Relaxed surfaces of ScMoO3 (R3c)

Miller indices refer to the conventional cell with roughly a = 5.4 Å, c = 14.2 Å. A slab's termination, or an adsorbate's site, needn't be the most stable one. Unless it was free, the lattice is the bulk crystal's, which may come from another functional.

A (01-12) slab (6 Mo, 18 O and 6 Sc atoms), relaxed in r2SCAN+U with the first 10 atoms held:
30
Lattice="5.3463 0 0 0 5.7139 0 0 0 25.0379" pbc="T T F"
O 1.857 2.795 11.346
O 0.816 5.652 11.346
Sc 2.673 0.749 11.681
Sc 0 3.606 11.681
O 4.282 2.053 12.502
O 3.737 4.91 12.502
Mo 0 0.372 13.273
Mo 2.673 3.229 13.273
O 1.88 1.289 13.692
O 0.793 4.146 13.692
O 3.499 2.362 7.469
O 4.52 5.219 7.469
Sc 2.837 0.44 7.879
Sc 5.183 3.297 7.879
O 1.053 1.705 8.506
O 1.62 4.562 8.506
Mo 0.045 0.02 9.348
Mo 2.629 2.877 9.348
O 3.474 0.922 9.774
O 4.545 3.779 9.774
O 4.552 0.316 15.218
O 3.468 3.173 15.218
Sc 2.648 1.089 15.647
Sc 0.025 3.946 15.647
O 1.075 2.393 16.412
O 1.599 5.249 16.412
Mo 5.262 0.725 17.094
Mo 2.757 3.582 17.094
O 3.53 1.713 17.463
O 4.49 4.57 17.463

A (11-20) slab (8 Mo, 24 O and 8 Sc atoms), relaxed in r2SCAN+U:
40
Lattice="5.7139 0 0 0.7116 7.7926 0 0 0 25.0477" pbc="T T F"
O 5.293 7.087 7.588
O 2.784 1.992 7.819
O 1.297 4.312 7.854
Mo 3.037 0.074 8.498
Sc 1.006 6.201 8.536
Sc 0.869 2.354 8.567
Mo 3.191 3.896 8.574
O 0.945 0.44 9.295
O 3.167 5.888 9.276
O 4.918 3.103 9.595
O 2.069 3.138 10.144
O 3.715 0.398 10.428
O 5.977 5.867 10.401
Sc 3.636 2.293 11.207
Mo 6.067 3.908 11.195
Sc 3.903 6.202 11.158
Mo 0.713 7.784 11.174
O 5.653 1.968 11.999
O 4.131 4.313 11.973
O 2.374 7.022 12.256
O 5.231 7.022 12.792
O 2.796 1.968 13.048
O 1.274 4.313 13.075
Sc 0.779 2.293 13.841
Mo 3.21 3.908 13.853
Sc 1.046 6.201 13.89
Mo 3.57 7.784 13.874
O 0.858 0.398 14.62
O 3.12 5.867 14.647
O 4.926 3.138 14.904
O 2.061 3.103 15.452
O 3.801 0.44 15.753
O 6.024 5.888 15.771
Mo 0.18 0.074 16.55
Sc 3.725 2.354 16.481
Mo 6.048 3.896 16.473
Sc 3.863 6.2 16.512
O 5.641 1.992 17.228
O 4.154 4.311 17.194
O 2.436 7.086 17.46

A (0001) slab (6 Mo, 18 O and 6 Sc atoms), relaxed in r2SCAN+U with the first 12 atoms held:
30
Lattice="5.3463 0 0 -2.6731 4.63 0 0 0 28.7834" pbc="T T F"
Sc 0 0 11.716
Mo 0 3.087 12.258
O 3.737 0.014 13.257
O 0.816 1.387 13.257
O 3.466 3.23 13.257
Sc 2.673 1.543 14.121
Mo 0 0 14.663
O 1.88 0.143 15.661
O 4.282 1.557 15.661
O 1.857 2.93 15.661
Sc 0 3.087 16.525
Mo 2.673 1.543 17.067
Mo 0 0 7.976
O 3.469 0.058 8.392
O 0.989 1.597 8.392
O 3.561 2.975 8.392
Sc 0 3.087 9.395
Mo 2.673 1.543 9.711
O -0.824 1.669 10.797
O 1.64 3.082 10.797
O -0.816 4.509 10.797
O 0.804 1.649 18.032
O -1.647 3.109 18.032
O 0.843 4.502 18.032
Sc 0 0 19.149
Mo 0 3.087 19.384
O -0.802 1.471 20.42
O 1.8 3.2 20.42
O -0.998 4.589 20.42
Sc 2.673 1.543 20.797

A (11-23) slab (10 Mo, 30 O and 10 Sc atoms), relaxed in r2SCAN+U with the first 14 atoms held:
50
Lattice="5.7139 0 0 2.5011 8.9159 0 0 0 26.3186" pbc="T T F"
O 5.652 3.209 11.202
Sc 3.606 3.797 11.859
Mo 3.229 0.697 12.123
O 1.289 1.227 12.846
Sc 6.463 6.201 13.028
O 2.053 4.396 13.063
O 2.795 7.082 13.083
O 4.146 2.205 13.321
Mo 6.086 3.102 13.291
O 4.91 4.886 13.301
O 5.652 8.018 13.538
Sc 3.606 8.606 14.196
Mo 3.229 5.506 14.459
O 7.003 6.036 15.182
Mo 5.618 0.206 7.896
O 3.749 0.524 8.201
O 4.442 3.723 8.361
O 5.226 6.375 8.436
Sc 3.353 5.478 8.516
O 1.04 1.433 8.726
Mo 2.892 2.471 8.681
O 1.808 4.233 8.671
O 2.398 7.354 8.791
Sc 5.989 7.793 9.543
Mo 5.767 4.735 9.679
O 3.81 5.352 10.529
O 2.771 2.268 10.727
Sc 0.737 1.405 10.798
O 4.524 8.485 10.769
O 6.65 6.28 10.946
O 4.898 0.073 10.956
Mo 2.842 7.213 10.975
O 5.291 0.289 15.397
Sc 4.03 2.104 15.369
O 6.031 3.021 15.414
O 2.446 0.801 15.577
O 4.163 7.025 15.613
Mo 6.102 7.919 15.597
O 3.208 3.905 15.843
Mo 0.833 1.475 16.772
Sc 6.762 4.627 16.789
O 4.569 1.933 17.555
Sc 4.037 6.883 17.621
O 5.929 7.866 17.702
Mo 3.576 3.855 17.844
O 5.166 5.162 17.831
O 1.705 2.938 17.879
O 2.519 5.606 17.923
O 3.176 8.703 18.228
Sc 4.548 0.219 18.502
